Relaxed structures from a DFT study of the aqueous half-reaction [MoCl2(OH)3(H2O)]⁻ + H⁺ + e⁻ ⇌ [MoCl2(OH)2(H2O)2]⁻

They can include metastable forms and fragments. Learned potentials proposed many of the starting structures.

A dissolved species (2 Cl, 3 H, 1 Mo and 3 O atoms, charge -1, triplet), relaxed in B3LYP-D4 in a continuum of water:
9
pbc="F F F"
Mo 0.264 0.162 0.034
Cl 2.331 1.435 0.306
Cl -1.815 -1.122 -0.235
O 0.611 -0.04 -1.842
O -0.762 1.657 0.66
O 0.894 -1.159 1.277
H -0.07 -0.543 -2.323
H -1.722 1.499 0.691
H 0.269 -1.889 1.432

A dissolved species (2 Cl, 5 H, 1 Mo and 4 O atoms, charge -1, triplet), relaxed in B3LYP-D4 in a continuum of water:
12
pbc="F F F"
Mo -0.212 -0.422 0.108
Cl 2.187 -0.596 0.641
Cl -2.599 -0.233 -0.427
O -0.48 -2.232 0.696
O 0.081 1.776 -0.613
O -0.471 0.619 1.755
O 0.227 -0.638 -1.796
H 0.327 -2.674 1.013
H -0.145 1.915 -1.547
H -0.437 2.426 -0.11
H 0.345 0.78 2.257
H 1.177 -0.722 -1.977

A dissolved species (2 Cl, 3 H, 1 Mo and 3 O atoms, charge -1, triplet), relaxed in B3LYP-D4 in a continuum of water:
9
pbc="F F F"
Mo -0.084 -0.061 -0.012
Cl 1.974 1.256 0.217
Cl -2.136 -1.378 -0.234
O 0.224 -0.19 -1.902
O -1.11 1.401 0.689
O 0.647 -1.376 1.179
H 1.017 0.282 -2.209
H -2.065 1.221 0.751
H 1.532 -1.156 1.52

A dissolved species (2 Cl, 3 H, 1 Mo and 3 O atoms, charge -1, singlet), relaxed in B3LYP-D4 in a continuum of water:
9
pbc="F F F"
Mo -0.665 0.062 -0.139
Cl -1.429 0.582 -2.408
Cl -0.479 2.439 0.37
O 0.671 -1.102 -1.043
O -2.025 -0.679 0.542
O 0.774 -0.116 1.453
H 1.531 -0.717 1.337
H 0.517 -1.156 -2.002
H 1.106 0.689 1.889

A dissolved species (2 Cl, 5 H, 1 Mo and 4 O atoms, charge -1, singlet), relaxed in B3LYP-D4 in a continuum of water:
12
pbc="F F F"
Mo -0.763 0.113 -0.526
Cl 0.391 2.295 -0.71
Cl -0.979 -2.342 -0.234
O -0.729 0.225 1.691
O -0.126 -0.229 -2.4
O -2.387 0.582 -0.632
O 1.52 -0.491 0.077
H 0.27 0.575 -2.774
H -0.622 -0.605 2.185
H -0.163 0.88 2.133
H 1.578 -1.236 0.697
H 2.011 0.234 0.495

A dissolved species (2 Cl, 3 H, 1 Mo and 3 O atoms, charge -1, singlet), relaxed in B3LYP-D4 in a continuum of water:
9
pbc="F F F"
Mo -0.432 0.391 -0.101
Cl 1.144 1.356 -1.726
Cl -1.248 -1.585 1.101
O -1.325 -0.434 -1.684
O -1.298 1.704 0.514
O 1.36 0.068 1.004
H -1.913 -1.155 -1.405
H 1.477 -0.654 1.646
H 2.235 0.309 0.652

A dissolved species (2 Cl, 5 H, 1 Mo and 4 O atoms, charge -1, singlet), relaxed in B3LYP-D4 in a continuum of water:
12
pbc="F F F"
Mo -0.472 0.273 0.812
Cl 0.252 2.528 1.464
Cl -2.257 1.097 -0.785
O 0.703 0.756 -1.295
O 1.399 -0.319 1.246
O -1.471 -0.131 2.117
O -0.603 -1.635 -0.222
H 0.052 0.833 -2.012
H 1.32 0.06 -1.574
H 1.925 0.409 1.617
H 0.189 -2.196 -0.275
H -1.036 -1.675 -1.092

A dissolved species (2 Cl, 3 H, 1 Mo and 3 O atoms, charge -1, singlet), relaxed in B3LYP-D4 in a continuum of water:
9
pbc="F F F"
Mo -0.541 0.553 -0.169
Cl -1.003 -0.721 -2.192
Cl -2.96 0.862 0.19
O -0.546 -0.17 1.688
O -0.088 2.162 -0.436
O 1.378 -0.412 -0.351
H 1.543 -1.005 -1.106
H 0.305 -0.534 1.98
H 1.911 -0.735 0.395

A dissolved species with 12 outer waters (2 Cl, 27 H, 1 Mo and 15 O atoms, charge -1, triplet), relaxed in B3LYP-D4 in a continuum of water:
45
pbc="F F F"
Mo 0.08 -0.537 -0.697
Cl 1.381 0.125 -2.683
Cl -1.109 -1.277 1.317
O -1.512 -0.653 -1.732
O 0.481 1.128 0.18
O 1.236 -2.066 -0.529
H -1.47 -0.4 -2.696
H 1.049 1.788 -0.298
H 1.932 -2.131 -1.207
O -1.777 2.656 0.776
H -0.958 2.136 0.608
H -1.548 3.565 0.532
O 1.082 1.281 2.856
H 1.677 2.042 2.921
H 0.854 1.221 1.897
O -5.155 -2.68 -0.752
H -4.864 -1.937 -0.169
H -6.046 -2.899 -0.442
O 2.177 -3.107 1.857
H 1.814 -2.752 1.014
H 3.145 -3.192 1.699
O -1.585 0.221 -4.299
H -0.682 0.556 -4.419
H -2.139 1.022 -4.122
O 5.079 -0.815 3.067
H 5.223 -0.023 2.527
H 4.112 -0.799 3.3
O 2.433 -1.01 3.65
H 1.935 -0.218 3.337
H 2.234 -1.73 3.004
O -4.271 -0.595 0.842
H -3.365 -0.863 1.091
H -4.112 0.14 0.205
O 4.967 -3.145 1.604
H 5.098 -2.283 2.072
H 5.261 -2.985 0.694
O -3.251 2.29 -3.578
H -3.338 2.039 -2.625
H -2.831 3.164 -3.572
O 2.061 2.902 -1.174
H 1.586 3.716 -1.406
H 2.063 2.373 -1.992
O -3.366 1.29 -1.013
H -2.725 0.579 -1.25
H -2.853 1.865 -0.394

A dissolved species with 12 outer waters (2 Cl, 27 H, 1 Mo and 15 O atoms, charge -1, triplet), relaxed in B3LYP-D4 in a continuum of water:
45
pbc="F F F"
Mo -0.715 -0.682 -0.517
Cl 1.069 -0.66 -2.246
Cl -2.455 -0.694 1.196
O -1.971 -1.31 -1.808
O -0.5 1.217 -0.229
O 0.295 -1.933 0.512
H -1.677 -1.389 -2.755
H 0.197 1.682 -0.753
H 1.256 -2.085 0.286
O 2.794 2.406 0.977
H 2.481 2.442 0.049
H 1.963 2.393 1.501
O -3.835 0.766 -2.308
H -3.533 1.481 -1.699
H -3.281 -0.006 -2.059
O 0.322 2 2.263
H -0.1 1.719 1.415
H -0.253 2.686 2.634
O -2.802 2.692 -0.572
H -3.291 2.702 0.264
H -1.976 2.188 -0.376
O 2.953 -2.156 0.097
H 3.024 -1.782 -0.796
H 3.199 -1.407 0.705
O -2.73 1.022 -4.794
H -3.148 1.025 -3.894
H -2.167 1.811 -4.814
O 0.452 -4.925 3.931
H 1.039 -4.819 4.695
H 0.236 -4.004 3.653
O 3.504 -0.156 1.843
H 3.334 0.731 1.446
H 2.807 -0.227 2.54
O 1.436 -0.118 3.7
H 0.861 -0.904 3.561
H 0.962 0.622 3.257
O -0.146 -2.351 3.113
H -0.003 -2.244 2.133
H -1.075 -2.102 3.244
O -1.291 -1.3 -4.465
H -0.357 -1.06 -4.35
H -1.751 -0.444 -4.659
O 1.612 2.402 -1.583
H 1.767 1.622 -2.147
H 1.493 3.149 -2.191

A dissolved species with 12 outer waters (2 Cl, 29 H, 1 Mo and 16 O atoms, charge -1, triplet), relaxed in B3LYP-D4 in a continuum of water:
48
pbc="F F F"
Mo -0.067 -1.266 0.227
Cl 2.373 -1.204 0.547
Cl -2.531 -1.28 0.024
O -0.153 -3.067 0.825
O 0.035 0.95 -0.433
O -0.286 -0.294 1.968
O 0.139 -1.471 -1.703
H 0.673 -3.494 1.164
H 0.02 1.123 -1.397
H -0.625 1.582 -0.035
H 0.532 0.106 2.305
H 0.988 -1.157 -2.094
O 2.166 -4.113 1.94
H 2.625 -3.307 1.642
H 1.918 -3.925 2.88
O 2.179 -0.129 -3.081
H 1.469 0.536 -3.189
H 2.877 0.346 -2.572
O -3.755 0.311 -2.475
H -3.483 -0.161 -1.662
H -3.387 1.221 -2.349
O 1.304 -3.571 4.486
H 0.515 -2.987 4.345
H 1.93 -3.032 4.993
O -1.466 -0.689 -3.758
H -2.334 -0.407 -3.388
H -0.971 -1.065 -2.984
O -2.392 1.199 2.702
H -1.624 0.605 2.477
H -2.162 1.598 3.554
O -0.14 1.581 -3.226
H -0.642 0.805 -3.601
H 0.076 2.164 -3.969
O -0.909 -2.055 3.975
H -1.209 -1.505 4.713
H -0.708 -1.417 3.245
O -2.495 2.749 -2.115
H -2.324 2.778 -1.149
H -1.647 2.433 -2.496
O 2.381 2.272 0.321
H 1.561 1.776 0.091
H 2.7 1.845 1.131
O 4.07 1.327 -1.644
H 3.501 1.71 -0.931
H 4.368 2.088 -2.165
O -1.736 2.715 0.578
H -1.293 3.521 0.885
H -2.062 2.255 1.399

A dissolved species with 12 outer waters (2 Cl, 29 H, 1 Mo and 16 O atoms, charge -1, triplet), relaxed in B3LYP-D4 in a continuum of water:
48
pbc="F F F"
Mo -0.159 -1.714 0.34
Cl 2.239 -1.881 -0.273
Cl -2.564 -1.558 0.906
O -0.103 -3.407 1.207
O -0.133 0.383 -0.559
O 0.272 -0.561 1.928
O -0.675 -2.193 -1.483
H 0.784 -3.764 1.448
H -0.018 0.472 -1.543
H -0.95 0.901 -0.327
H 1.099 -0.06 1.849
H 0.009 -2.147 -2.19
O -3.044 -1.409 -2.47
H -2.162 -1.718 -2.122
H -3.569 -1.273 -1.666
O 1.279 -2.125 3.967
H 1.877 -1.533 4.448
H 0.866 -1.557 3.269
O -3.124 3.007 -1.95
H -2.861 2.597 -1.093
H -2.527 3.763 -2.06
O -2.447 0.965 -3.724
H -2.728 0.134 -3.266
H -2.72 1.697 -3.122
O 3.641 0.312 1.637
H 4.581 0.446 1.438
H 3.377 -0.456 1.092
O 0.163 0.74 -3.213
H -0.791 0.866 -3.488
H 0.622 1.562 -3.442
O 1.887 2.114 0.405
H 1.198 1.498 0.073
H 2.556 1.533 0.832
O 2.383 -4.045 2.332
H 2.944 -3.563 1.703
H 2.101 -3.358 2.985
O -2.401 1.592 0.29
H -2.047 1.73 1.212
H -2.865 0.736 0.351
O -1.246 1.6 2.716
H -0.74 0.78 2.488
H -0.57 2.317 2.687
O 1.278 -1.759 -3.473
H 0.954 -0.828 -3.489
H 1.998 -1.752 -2.82
O 0.746 3.515 2.434
H 0.41 4.347 2.068
H 1.18 3.053 1.669
